Relaxed point defects in Nd2S2Se (Pnma)

Each is one defect in a periodic cell, named by the atoms that it adds and removes. Nearby atoms may have rearranged, and its site needn't be the most stable one. Unless it was free, the lattice is the bulk crystal's, which may come from another functional.

One S vacancy (Nd24S23Se12, charge +2), relaxed in r2SCAN+rVV10:
59
Lattice="0 0 10.8094 11.2504 0 0 0 12.0719 0" pbc="T T T"
Nd 9.12 5.05 0.008
Nd 9.122 9.039 0.007
S 7.078 2.986 0.598
S 6.983 7.044 0.586
S 7.079 11.1 0.592
S 10.782 3.022 1.296
S 10.783 11.067 1.295
S 10.749 7.046 1.356
Nd 5.648 1.009 2.02
Nd 5.526 5.036 1.973
Nd 5.527 9.056 1.973
Se 2.716 0.994 2.168
Se 2.57 4.991 2.2
Se 2.572 9.073 2.198
Nd 0.059 1.008 3.182
Se 8.194 5.046 3.211
Se 8.194 9.047 3.214
Nd 11.115 5.018 3.43
Nd 11.116 9.072 3.428
Se 8.457 1.01 3.674
S 5.12 3.02 4.019
S 5.119 7.042 4.016
S 5.12 11.065 4.022
S 1.324 7.044 4.785
S 1.22 2.932 4.862
S 1.228 11.153 4.857
Nd 3.464 1.009 5.401
Nd 3.455 5.044 5.355
Nd 7.737 7.043 5.442
Nd 3.457 9.043 5.355
Nd 7.611 3.148 5.469
Nd 7.614 10.938 5.467
S 9.864 5.027 5.997
S 9.866 9.052 5.997
S 6.088 1.011 6.781
S 6.036 5.073 6.798
S 6.036 9.016 6.799
Nd 0.072 7.042 7.346
Nd 0.144 3.14 7.47
Nd 0.146 10.947 7.466
Se 3.049 3.031 7.596
Se 2.995 7.039 7.581
Se 3.051 11.051 7.595
Se 8.671 2.923 8.474
Se 8.672 11.185 8.461
Se 8.635 7.05 8.611
Nd 5.73 11.075 8.846
Nd 5.727 3.01 8.852
Nd 5.689 7.043 8.85
S 0.504 1.004 9.34
S 0.494 5.045 9.435
S 0.49 9.034 9.43
S 4.319 1.008 10.246
S 4.266 5.021 10.229
S 4.269 9.071 10.228
Nd 9.169 1.008 10.71
Nd 2.193 3.022 10.77
Nd 2.137 7.043 10.802
Nd 2.192 11.061 10.769

One Se vacancy (Nd24S24Se11, charge +2), relaxed in r2SCAN+rVV10:
59
Lattice="0 0 10.8094 11.2504 0 0 0 12.0719 0" pbc="T T T"
Nd 9.125 5.035 0.035
Nd 9.125 9.048 0.035
S 7.011 3.002 0.601
S 6.997 7.04 0.591
S 7.012 11.077 0.6
S 10.852 2.957 1.374
S 10.786 7.043 1.368
S 10.851 11.132 1.375
Nd 5.537 5.026 1.963
Nd 5.539 9.057 1.961
Nd 5.681 1.006 2.073
Se 2.596 4.96 2.139
Se 2.6 9.11 2.142
Se 8.252 1.01 3.245
Se 8.22 5.009 3.219
Se 8.222 9.084 3.218
Nd 11.173 5.018 3.408
Nd 11.174 9.066 3.406
Nd 11.084 1.006 3.476
S 5.07 2.963 4.018
S 5.144 7.039 4.019
S 5.068 11.117 4.016
S 1.425 2.924 4.732
S 1.428 11.163 4.731
S 1.38 7.043 4.764
Nd 3.501 5.048 5.367
Nd 7.761 7.042 5.425
Nd 3.5 9.035 5.363
Nd 7.739 3.033 5.467
Nd 7.738 11.047 5.467
Nd 3.541 1.005 5.559
S 9.847 1.003 6.008
S 9.906 5.019 5.968
S 9.909 9.059 5.968
S 6.094 5.006 6.785
S 6.094 9.077 6.784
S 6.097 1.005 6.873
Nd 0.079 3.013 7.32
Nd 0.101 7.04 7.325
Nd 0.079 11.07 7.32
Se 3.02 3.041 7.636
Se 3.034 7.039 7.577
Se 3.022 11.034 7.634
Se 8.651 3.047 8.612
Se 8.675 7.051 8.619
Se 8.652 11.053 8.612
Nd 5.745 7.039 8.821
Nd 5.713 3.015 8.885
Nd 5.715 11.062 8.885
S 0.478 1.003 9.384
S 0.458 5.047 9.39
S 0.455 9.031 9.389
S 4.28 5.051 10.205
S 4.28 9.033 10.205
S 4.052 1.005 10.577
Nd 2.069 3.135 10.617
Nd 2.068 10.943 10.618
Nd 9.148 1.007 10.793
Nd 2.148 7.041 10.755

One Nd vacancy (Nd23S24Se12, charge -3), loosely relaxed in r2SCAN+rVV10:
59
Lattice="0 0 10.8094 11.2504 0 0 0 12.0719 0" pbc="T T T"
Nd 9.144 5.015 0.039
Nd 9.146 9.072 0.04
Nd 9.215 1.004 0.229
S 6.972 3.029 0.61
S 6.983 7.043 0.584
S 6.971 11.056 0.611
S 10.77 3.106 1.297
S 10.772 10.983 1.3
S 10.777 7.044 1.374
Nd 5.505 1.009 1.997
Nd 5.522 5.031 1.978
Nd 5.523 9.06 1.98
Se 2.57 0.996 2.184
Se 2.594 5.045 2.154
Se 2.595 9.021 2.155
Se 8.189 1.011 3.245
Se 8.2 5.046 3.238
Se 8.199 9.049 3.239
Nd 11.156 4.914 3.417
Nd 11.158 9.173 3.419
S 5.134 3.042 4.039
S 5.13 7.043 4.034
S 5.135 11.043 4.04
S 1.402 3.077 4.826
S 1.335 7.044 4.776
S 1.4 11.012 4.826
Nd 3.374 1.008 5.275
Nd 7.809 2.958 5.415
Nd 3.45 5.005 5.375
Nd 7.761 7.043 5.448
Nd 3.451 9.083 5.373
Nd 7.808 11.129 5.417
S 9.909 1.005 6.024
S 9.882 5.021 5.996
S 9.881 9.061 5.997
S 6.081 1.009 6.76
S 6.111 5.019 6.784
S 6.112 9.067 6.784
Nd 0.096 2.991 7.328
Nd 0.105 7.042 7.34
Nd 0.097 11.093 7.327
Se 3.044 2.986 7.609
Se 3.04 7.043 7.578
Se 3.044 11.093 7.608
Se 8.665 7.051 8.608
Se 8.674 3.004 8.668
Se 8.674 11.096 8.671
Nd 5.746 3 8.836
Nd 5.736 7.041 8.821
Nd 5.747 11.084 8.836
S 0.496 1.003 9.448
S 0.497 5.048 9.379
S 0.498 9.033 9.38
S 4.293 1.008 10.21
S 4.276 5.033 10.205
S 4.278 9.057 10.206
Nd 2.123 7.042 10.732
Nd 2.12 2.995 10.788
Nd 2.121 11.086 10.787

One Nd vacancy (Nd23S24Se12, charge -2, atomic moments summing to 0.6 μB), loosely relaxed in r2SCAN+rVV10:
59
Lattice="0 0 10.8094 11.2504 0 0 0 12.0719 0" pbc="T T T"
Nd 9.152 5.015 0.029
Nd 9.154 9.071 0.03
Nd 9.25 1.007 0.189
S 7.007 2.997 0.633
S 6.99 7.041 0.586
S 7.006 11.089 0.632
S 10.781 3.102 1.286
S 10.781 10.988 1.288
S 10.771 7.044 1.362
Nd 5.492 1.008 2.013
Nd 5.53 5.029 1.978
Nd 5.531 9.059 1.976
Se 2.584 0.996 2.184
Se 2.596 5.038 2.155
Se 2.597 9.028 2.154
Se 8.2 5.044 3.241
Se 8.199 9.051 3.24
Se 8.323 1.011 3.312
Nd 11.156 4.914 3.412
Nd 11.157 9.17 3.413
S 5.138 3.027 4.032
S 5.128 7.043 4.03
S 5.141 11.057 4.032
S 1.387 3.061 4.826
S 1.331 7.043 4.772
S 1.385 11.024 4.826
Nd 3.372 1.008 5.293
Nd 3.443 5.01 5.373
Nd 7.755 7.043 5.445
Nd 3.446 9.08 5.371
Nd 7.753 3.01 5.454
Nd 7.754 11.075 5.451
S 9.788 1.003 5.971
S 9.878 5.018 5.995
S 9.877 9.062 5.994
S 6.058 1.008 6.769
S 6.09 5.027 6.793
S 6.091 9.061 6.793
Nd 0.118 3.026 7.329
Nd 0.102 7.041 7.334
Nd 0.12 11.059 7.329
Se 3.045 2.993 7.615
Se 3.036 7.043 7.579
Se 3.046 11.09 7.614
Se 8.676 2.975 8.637
Se 8.66 7.052 8.602
Se 8.676 11.131 8.639
Nd 5.73 7.043 8.833
Nd 5.742 2.997 8.854
Nd 5.742 11.087 8.854
S 0.498 1.004 9.4
S 0.496 5.045 9.37
S 0.496 9.037 9.372
S 4.297 1.009 10.226
S 4.283 5.028 10.211
S 4.284 9.062 10.21
Nd 2.125 7.041 10.735
Nd 2.124 3.004 10.781
Nd 2.125 11.079 10.781

One interstitial S atom (Nd24S25Se12, charge -2), relaxed in r2SCAN+rVV10:
61
Lattice="0 0 10.8094 11.2504 0 0 0 12.0719 0" pbc="T T T"
Nd 9.13 0.995 0.022
Nd 1.942 3.03 0.014
Nd 9.127 5.035 0.023
Nd 9.124 9.049 0.04
S 7.036 7.077 0.581
S 7.045 11.014 0.582
S 7.277 3.012 0.68
S 4.407 3.009 0.821
S 10.734 3.018 1.437
S 10.737 7.056 1.384
S 10.738 11.056 1.384
Nd 5.559 0.97 1.972
Nd 5.556 5.053 1.967
Nd 5.531 9.048 1.958
Se 2.511 0.838 2.236
Se 2.505 5.175 2.235
Se 2.588 9.048 2.21
Se 8.214 0.991 3.284
Se 8.207 5.042 3.283
Se 8.191 9.049 3.264
Nd 11.145 0.996 3.448
Nd 11.136 5.036 3.448
Nd 11.116 9.052 3.434
S 5.146 7.046 4.028
S 5.146 11.05 4.029
S 5.151 3.016 4.13
S 1.356 3.022 4.828
S 1.304 7.066 4.812
S 1.309 11.04 4.82
Nd 3.448 9.046 5.302
Nd 3.5 0.995 5.359
Nd 3.5 5.035 5.358
Nd 7.712 3.012 5.536
Nd 7.759 7.022 5.471
Nd 7.76 11.075 5.469
S 9.906 0.998 6.028
S 9.898 5.024 6.029
S 9.878 9.052 6.008
S 6.101 9.045 6.696
S 6.091 0.998 6.843
S 6.088 5.024 6.841
Nd 0.082 3.015 7.389
Nd 0.11 7.055 7.374
Nd 0.12 11.052 7.379
Se 3.034 7.093 7.503
Se 3.049 11.004 7.501
Se 3.013 3.009 7.638
Se 8.601 3.022 8.611
Se 8.684 7.064 8.608
Se 8.695 11.052 8.609
Nd 5.759 7.106 8.786
Nd 5.775 10.979 8.785
Nd 5.607 3.007 9.099
S 0.463 0.975 9.428
S 0.461 5.059 9.424
S 0.481 9.048 9.43
S 4.274 0.613 10.137
S 4.246 5.397 10.129
S 4.254 9.048 10.22
Nd 2.144 7.078 10.8
Nd 2.149 11.035 10.795

One interstitial Se atom (Nd24S24Se13, charge -2), loosely relaxed in r2SCAN+rVV10:
61
Lattice="0 0 10.8094 11.2504 0 0 0 12.0719 0" pbc="T T T"
Nd 9.111 0.99 0.018
Nd 9.105 5.043 0.018
Nd 9.141 9.045 0.033
S 7.049 7.095 0.579
S 7.061 10.995 0.581
S 7.251 3.013 0.665
Se 4.332 3.011 0.858
S 10.741 7.057 1.382
S 10.741 11.057 1.377
S 10.686 3.022 1.452
Nd 5.584 0.924 1.994
Nd 5.583 5.099 1.997
Nd 5.53 9.048 1.96
Se 2.509 0.799 2.244
Se 2.497 5.207 2.247
Se 2.592 9.047 2.208
Se 8.22 0.985 3.285
Se 8.221 5.046 3.282
Se 8.197 9.051 3.267
Nd 11.151 0.988 3.442
Nd 11.146 5.047 3.447
Nd 11.123 9.053 3.429
S 5.144 7.054 4.04
S 5.15 11.046 4.041
S 5.161 3.016 4.139
S 1.358 3.02 4.811
S 1.31 7.078 4.819
S 1.311 11.036 4.831
Nd 3.447 9.05 5.311
Nd 3.501 1.002 5.363
Nd 3.497 5.026 5.359
Nd 7.715 3.013 5.53
Nd 7.763 7.024 5.471
Nd 7.766 11.069 5.473
S 9.907 0.992 6.021
S 9.901 5.032 6.025
S 9.882 9.05 6.006
S 6.102 9.043 6.693
S 6.096 1 6.839
S 6.092 5.022 6.838
Nd 0.073 3.015 7.358
Nd 0.117 7.058 7.376
Nd 0.125 11.051 7.38
Se 3.045 7.083 7.503
Se 3.056 11.011 7.509
Se 2.997 3.008 7.645
Se 8.607 3.022 8.606
Se 8.688 7.069 8.6
Se 8.703 11.046 8.604
Nd 5.773 7.104 8.779
Nd 5.792 10.975 8.779
Nd 5.609 3.005 9.061
S 0.446 0.973 9.421
S 0.438 5.062 9.416
S 0.491 9.048 9.424
S 4.276 5.427 10.15
S 4.311 0.58 10.159
S 4.263 9.045 10.218
Nd 1.812 3.034 10.804
Nd 2.159 7.08 10.798
Nd 2.166 11.032 10.787

One interstitial Nd atom (Nd25S24Se12, charge +3), relaxed in r2SCAN+rVV10:
61
Lattice="0 0 10.8094 11.2504 0 0 0 12.0719 0" pbc="T T T"
Nd 9.126 9.053 0.037
S 6.877 3.019 0.472
S 6.98 7.067 0.543
S 6.98 11.04 0.541
S 10.807 7.064 1.327
S 10.804 11.05 1.326
S 10.64 3.021 1.425
Nd 5.411 0.86 1.924
Nd 5.409 5.182 1.926
Nd 5.527 9.058 1.975
Se 2.584 1.023 2.17
Se 2.58 4.996 2.168
Se 2.6 9.047 2.177
Nd 8.181 3.018 2.645
Se 8.295 0.435 3.187
Se 8.294 5.603 3.191
Se 8.191 9.057 3.257
Nd 11.148 9.055 3.408
Nd 0.001 0.922 3.461
Nd -0.001 5.12 3.46
S 5.474 3.017 3.912
S 5.146 7.049 4.038
S 5.144 11.061 4.039
S 1.404 3.024 4.766
S 1.393 7.066 4.797
S 1.394 11.047 4.797
Nd 3.521 0.994 5.357
Nd 3.524 5.047 5.354
Nd 3.487 9.053 5.356
Nd 7.755 7.138 5.547
Nd 7.755 10.981 5.551
Nd 7.799 3.021 5.892
S 9.906 1.028 5.983
S 9.906 5.005 5.985
S 9.932 9.054 5.989
S 6.09 1.002 6.809
S 6.092 5.038 6.81
S 6.062 9.055 6.804
Nd 0.136 3.018 7.346
Nd 0.126 7.046 7.354
Nd 0.129 11.064 7.356
Se 3.021 3.016 7.547
Se 3.039 7.015 7.56
Se 3.04 11.085 7.56
Se 8.657 7.104 8.565
Se 8.661 11.017 8.568
Se 8.649 3.027 8.668
Nd 5.598 3.016 8.791
Nd 5.692 7.059 8.84
Nd 5.694 11.047 8.838
S 0.5 1.021 9.415
S 0.503 5.011 9.416
S 0.478 9.052 9.397
S 4.223 0.999 10.189
S 4.222 5.037 10.19
S 4.245 9.055 10.207
Nd 9.189 0.849 10.671
Nd 2.147 3.016 10.738
Nd 9.189 5.194 10.671
Nd 2.124 7.077 10.741
Nd 2.123 11.033 10.742

S in place of one Nd atom (Nd23S25Se12, charge +1), relaxed in r2SCAN+rVV10:
60
Lattice="0 0 10.8094 11.2504 0 0 0 12.0719 0" pbc="T T T"
Nd 2.108 2.961 0.036
Nd 9.137 5.021 0.005
Nd 9.142 9.045 0.014
Nd 2.11 11.099 0.027
Nd 9.143 0.994 0.073
S 6.964 7.034 0.529
S 7.046 11.061 0.649
S 7.043 3.004 0.651
S 10.781 7.031 1.283
S 10.767 3.014 1.366
S 10.775 11.06 1.368
Nd 5.53 5.023 1.931
Nd 5.535 9.054 1.931
Se 2.551 0.982 2.149
Nd 5.486 0.996 2.109
Se 2.589 5.038 2.137
Se 2.594 9.015 2.137
Se 8.25 1.001 3.205
Se 8.227 5.088 3.177
Se 8.224 8.984 3.18
Nd 11.144 5.029 3.42
Nd 11.143 9.038 3.415
Nd 11.237 1.003 3.499
S 5.19 3.073 3.984
S 5.143 7.04 3.981
S 5.187 10.985 3.991
S 1.316 3.095 4.834
S 1.351 7.036 4.757
S 1.319 10.981 4.834
Nd 3.503 4.997 5.209
Nd 3.498 9.067 5.222
Nd 7.734 3.089 5.318
Nd 7.735 10.974 5.319
Nd 7.737 7.031 5.445
S 9.794 0.988 5.988
S 9.842 5.034 5.981
S 9.842 9.024 5.981
S 3.814 0.989 6.403
S 5.91 0.993 6.845
S 6.078 4.995 6.773
S 6.081 9.068 6.775
Nd 0.02 2.985 7.312
Nd 0.094 7.03 7.319
Nd 0.026 11.071 7.314
Se 3.032 7.023 7.503
Se 3.165 2.857 7.557
Se 3.165 11.183 7.572
Se 8.644 2.971 8.59
Se 8.669 7.043 8.606
Se 8.642 11.102 8.587
Nd 5.714 7.027 8.766
Nd 5.815 3.053 8.973
Nd 5.817 11.002 8.975
S 0.545 4.952 9.336
S 0.538 9.099 9.338
S 0.516 0.994 9.365
S 4.222 4.983 10.132
S 4.222 9.074 10.129
S 4.334 0.996 10.252
Nd 2.115 7.032 10.711

S in place of one Nd atom (Nd23S25Se12, charge +3), loosely relaxed in r2SCAN+rVV10:
60
Lattice="0 0 10.8094 11.2504 0 0 0 12.0719 0" pbc="T T T"
Nd 9.246 1.009 0.015
Nd 9.122 5.047 0.018
Nd 9.124 9.037 0.013
S 6.987 7.041 0.597
S 7.045 2.914 0.699
S 7.04 11.168 0.692
S 10.772 3.063 1.295
S 10.767 11.029 1.297
S 10.768 7.044 1.376
Se 2.517 0.997 1.919
Nd 5.547 5.017 1.964
Nd 5.547 9.07 1.957
Nd 5.566 1.008 2.06
Se 2.595 4.956 2.205
Se 2.596 9.118 2.204
Se 8.191 5.041 3.243
Se 8.188 9.059 3.241
Nd 11.126 4.973 3.348
Nd 11.125 9.113 3.347
S 0.757 1.004 3.421
Se 8.793 1.018 3.708
S 5.126 2.975 4.049
S 5.184 7.044 4.016
S 5.123 11.108 4.045
S 1.305 2.597 4.723
S 1.367 7.045 4.737
S 1.308 11.484 4.725
Nd 3.557 5.116 5.345
Nd 3.556 8.975 5.337
Nd 7.781 7.044 5.449
Nd 7.658 3.128 5.527
Nd 7.653 10.96 5.521
Nd 3.623 1.007 5.572
S 9.507 1.002 5.872
S 9.939 4.995 5.945
S 9.938 9.084 5.942
S 6.057 5.049 6.828
S 6.057 9.042 6.827
S 6.07 1.01 6.94
Nd 0.118 7.04 7.296
Nd 11.235 3.033 7.385
Nd 11.233 11.049 7.382
Se 2.939 3.124 7.507
Se 2.938 10.96 7.509
Se 3.041 7.046 7.569
Se 8.598 3.026 8.612
Se 8.658 7.051 8.58
Se 8.6 11.08 8.613
Nd 5.676 3.024 8.922
Nd 5.725 7.043 8.858
Nd 5.676 11.06 8.919
S 0.456 1.004 9.31
S 0.439 5.064 9.355
S 0.434 9.017 9.355
S 4.246 5.035 10.227
S 4.244 9.052 10.224
S 4.105 1.009 10.405
Nd 2.02 3.129 10.678
Nd 2.017 10.952 10.679
Nd 2.116 7.043 10.787

S in place of one Nd atom (Nd23S25Se12, charge -1), loosely relaxed in r2SCAN+rVV10:
60
Lattice="0 0 10.8094 11.2504 0 0 0 12.0719 0" pbc="T T T"
Nd 9.137 5.028 0.029
Nd 9.137 9.054 0.026
Nd 9.141 1.004 0.099
S 6.961 7.041 0.529
S 7.028 2.999 0.603
S 7.026 11.078 0.602
S 10.799 7.045 1.3
S 10.783 3.029 1.393
S 10.782 11.056 1.394
Nd 5.534 5.009 1.909
Nd 5.53 9.074 1.913
Se 2.558 0.997 2.128
Nd 5.491 1.007 2.127
Se 2.597 5.06 2.113
Se 2.598 9.009 2.11
Se 8.274 1.008 3.209
Se 8.226 5.084 3.176
Se 8.227 9.01 3.176
Nd 11.133 5.054 3.416
Nd 11.134 9.025 3.414
Nd 0.011 1.005 3.492
S 5.2 3.106 3.961
S 5.137 7.038 3.978
S 5.197 10.98 3.961
S 1.338 3.154 4.796
S 1.363 7.043 4.762
S 1.338 10.929 4.796
Nd 3.517 4.981 5.229
Nd 3.519 9.1 5.228
Nd 7.735 3.014 5.399
Nd 7.75 7.037 5.417
Nd 7.734 11.063 5.396
S 9.881 1.002 5.989
S 9.857 5.026 5.986
S 9.855 9.046 5.986
S 2.545 0.998 6.549
S 6.199 1.008 6.81
S 6.091 5.003 6.768
S 6.088 9.078 6.762
Nd 0.112 2.961 7.335
Nd 0.088 7.038 7.326
Nd 0.107 11.113 7.333
Se 3.04 7.037 7.497
Se 3.067 2.905 7.704
Se 3.069 11.169 7.705
Se 8.737 3.031 8.649
Se 8.655 7.049 8.603
Se 8.738 11.068 8.648
Nd 5.86 2.955 8.843
Nd 5.716 7.041 8.771
Nd 5.863 11.121 8.838
S 0.507 5.017 9.38
S 0.504 9.061 9.378
S 0.469 1.002 9.458
S 4.254 4.959 10.087
S 4.255 9.124 10.086
S 4.352 1.003 10.273
Nd 2.139 7.042 10.683
Nd 2.13 2.976 10.797
Nd 2.127 11.103 10.795

S in place of one Nd atom (Nd23S25Se12, charge -3), loosely relaxed in r2SCAN+rVV10:
60
Lattice="0 0 10.8094 11.2504 0 0 0 12.0719 0" pbc="T T T"
Nd 9.064 1.018 0.093
Nd 9.099 5.02 0.064
Nd 9.099 9.065 0.053
S 6.927 2.961 0.626
S 7.009 7.009 0.577
S 6.929 11.065 0.578
S 10.729 3.05 1.374
S 10.768 7.061 1.352
S 10.724 11.072 1.372
Nd 5.513 8.935 1.873
Se 2.421 1.074 1.975
Nd 5.515 4.993 2.003
Se 2.56 5.062 2.127
Nd 5.366 0.953 2.203
Se 2.607 9.131 2.175
Se 8.225 5.076 3.22
Se 8.182 9.071 3.244
Se 8.223 1.01 3.279
Nd 11.105 9.043 3.437
Nd 11.2 1.038 3.486
Nd 11.141 5.055 3.45
S 5.196 3.129 4.013
S 5.102 7.039 4.031
S 5.692 10.763 3.972
S 4.082 11.903 4.546
S 1.306 3.115 4.782
S 1.358 7.068 4.788
S 1.123 10.995 4.812
Nd 3.482 9.248 5.319
Nd 3.479 4.938 5.381
Nd 7.74 3.017 5.456
Nd 7.727 7.056 5.45
Nd 7.958 11.108 5.619
S 9.945 1.071 6.05
S 9.851 5.062 6.016
S 9.876 9 6.03
S 6.105 5.035 6.794
S 6.113 9.087 6.802
S 6.288 1.005 6.868
Nd 0.152 3.05 7.358
Nd 0.114 7.049 7.364
Nd 0.153 11.094 7.398
Se 3.04 7.078 7.543
Se 3.006 3.051 7.669
Se 2.96 11.05 7.727
Se 8.648 7.059 8.632
Se 8.681 3.081 8.678
Se 8.695 11.062 8.676
Nd 5.708 2.984 8.827
Nd 5.719 7.043 8.821
Nd 5.685 11.106 8.803
S 0.417 1.044 9.428
S 0.436 5.087 9.437
S 0.433 9.03 9.441
S 4.291 5.068 10.221
S 4.252 9.021 10.181
S 4.294 1.009 10.275
Nd 2.131 3.051 10.676
Nd 2.135 7.06 10.74
Nd 2.115 11.102 10.703

S in place of one Nd atom (Nd23S25Se12, charge +2, atomic moments summing to 0.7 μB), loosely relaxed in r2SCAN+rVV10:
60
Lattice="0 0 10.8094 11.2504 0 0 0 12.0719 0" pbc="T T T"
Nd 9.142 5.034 0.031
S 6.977 7.038 0.596
S 7.06 2.906 0.717
S 7.033 11.16 0.687
S 10.747 10.968 1.202
S 10.761 3.051 1.271
S 10.765 7.043 1.375
Se 2.484 0.923 1.97
Nd 5.544 5.018 1.986
Nd 5.531 9.066 1.966
Nd 5.551 0.996 2.058
Se 2.589 4.985 2.172
Se 2.573 9.13 2.18
Se 8.195 5.039 3.247
Se 8.172 9.065 3.237
S 0.728 0.659 3.326
Nd 11.108 9.091 3.331
Nd 11.148 4.902 3.401
Se 8.788 1.013 3.691
S 5.142 2.98 4.037
S 5.143 7.033 4.016
S 5.113 11.122 4.054
S 1.34 7.072 4.734
S 1.381 11.422 4.797
S 1.436 3.009 4.875
Nd 3.53 8.992 5.323
Nd 3.466 5.059 5.377
Nd 7.756 7.046 5.438
Nd 7.665 3.128 5.542
Nd 7.649 10.979 5.524
Nd 3.551 1.117 5.556
S 9.553 1.023 5.839
S 9.919 9.097 5.933
S 9.881 5.031 5.974
S 6.043 5.048 6.825
S 6.04 9.044 6.819
S 6.051 1.016 6.91
Nd 0.091 3.087 7.341
Nd 0.096 7.054 7.292
Nd 11.225 11.062 7.383
Se 2.938 10.986 7.504
Se 3.02 7.045 7.571
Se 3.031 3.077 7.682
Se 8.646 3.015 8.599
Se 8.641 7.042 8.574
Se 8.586 11.076 8.597
Nd 5.722 3.025 8.943
Nd 5.713 7.036 8.85
Nd 5.675 11.073 8.906
S 0.457 1.014 9.294
S 0.426 9.021 9.342
S 0.459 5.077 9.361
S 4.274 5.042 10.246
S 4.247 9.054 10.216
S 4.151 1.007 10.396
Nd 2.047 10.968 10.629
Nd 2.037 3.108 10.7
Nd 9.247 1.015 10.805
Nd 2.114 7.032 10.77
Nd 9.095 9.012 10.797

S in place of one Nd atom (Nd23S25Se12, charge -2, atomic moments summing to 0.7 μB), loosely relaxed in r2SCAN+rVV10:
60
Lattice="0 0 10.8094 11.2504 0 0 0 12.0719 0" pbc="T T T"
Nd 9.103 9.066 0.05
Nd 9.094 1.023 0.082
Nd 9.113 5.025 0.058
S 6.952 2.992 0.604
S 7 7.037 0.574
S 6.945 11.072 0.588
S 10.765 7.062 1.349
S 10.763 3.034 1.371
S 10.738 11.069 1.38
Nd 5.497 8.963 1.873
Nd 5.519 5.029 1.999
Se 2.512 1.009 2.058
Nd 5.46 1.056 2.114
Se 2.567 5.049 2.132
Se 2.598 9.105 2.187
Se 8.233 5.087 3.207
Se 8.245 1.018 3.263
Se 8.144 9.111 3.252
Nd 11.147 5.043 3.45
Nd 11.083 9.028 3.436
Nd 11.217 1.038 3.49
S 5.216 3.124 3.996
S 5.103 7.045 4.028
S 5.537 10.891 3.957
S 1.31 3.103 4.789
S 1.35 7.055 4.793
S 1.121 10.971 4.823
S 3.961 11.923 4.761
Nd 3.46 9.152 5.34
Nd 7.755 3.028 5.444
Nd 3.483 4.915 5.379
Nd 7.729 7.057 5.443
Nd 7.925 11.116 5.585
S 9.938 1.055 6.042
S 9.856 5.056 6.015
S 9.861 9.003 6.029
S 6.243 1.004 6.818
S 6.109 5.036 6.785
S 6.107 9.093 6.778
Nd 0.153 3.039 7.362
Nd 0.105 7.041 7.368
Nd 0.134 11.084 7.397
Se 3.037 7.05 7.549
Se 3.006 3.042 7.677
Se 2.982 11.013 7.686
Se 8.65 7.056 8.634
Se 8.678 3.062 8.661
Se 8.687 11.068 8.665
Nd 5.702 2.997 8.81
Nd 5.718 7.046 8.813
Nd 5.713 11.105 8.808
S 0.444 1.024 9.438
S 0.449 5.07 9.442
S 0.445 9.039 9.435
S 4.294 5.069 10.22
S 4.245 9.045 10.169
S 4.295 1.01 10.255
Nd 2.147 3.037 10.694
Nd 2.133 7.052 10.744
Nd 2.118 11.087 10.731

Se in place of one Nd atom (Nd23S24Se13, charge +1), relaxed in r2SCAN+rVV10:
60
Lattice="0 0 10.8094 11.2504 0 0 0 12.0719 0" pbc="T T T"
Nd 2.106 2.97 0.025
Nd 9.132 5.025 0.013
Nd 9.136 9.047 0.019
Nd 2.109 11.098 0.026
Nd 9.144 1.002 0.076
S 6.958 7.036 0.539
S 7.032 3.005 0.645
S 7.037 11.064 0.646
S 10.78 7.038 1.296
S 10.769 3.022 1.368
S 10.772 11.062 1.37
Nd 5.528 5.023 1.934
Nd 5.532 9.059 1.941
Se 2.553 0.992 2.14
Nd 5.488 1.001 2.09
Se 2.589 5.041 2.144
Se 2.593 9.022 2.145
Se 8.248 1.003 3.21
Se 8.221 5.081 3.182
Se 8.221 8.996 3.185
Nd 11.14 5.037 3.42
Nd 11.144 9.044 3.418
Nd 11.23 1.008 3.49
S 5.182 3.057 4.005
S 5.145 7.037 3.984
S 5.181 11.011 4.015
S 1.311 3.096 4.827
S 1.352 7.042 4.763
S 1.324 10.994 4.832
Nd 3.497 5.005 5.223
Nd 3.496 9.057 5.232
Nd 7.746 3.085 5.334
Nd 7.748 10.989 5.342
Nd 7.74 7.032 5.444
S 9.812 0.993 5.99
S 9.848 5.039 5.985
S 9.848 9.03 5.982
Se 3.783 0.977 6.223
S 6.005 0.995 6.831
S 6.083 5.003 6.773
S 6.088 9.06 6.776
Nd 0.029 2.996 7.32
Nd 0.093 7.036 7.326
Nd 0.034 11.068 7.32
Se 3.032 7.025 7.511
Se 3.145 2.92 7.551
Se 3.149 11.12 7.569
Se 8.646 2.98 8.597
Se 8.666 7.047 8.612
Se 8.648 11.107 8.597
Nd 5.714 7.027 8.775
Nd 5.806 3.052 8.957
Nd 5.813 11.006 8.958
S 0.517 0.993 9.365
S 0.534 4.969 9.35
S 0.529 9.096 9.35
S 4.223 4.984 10.14
S 4.226 9.076 10.139
S 4.326 0.996 10.233
Nd 2.117 7.037 10.719
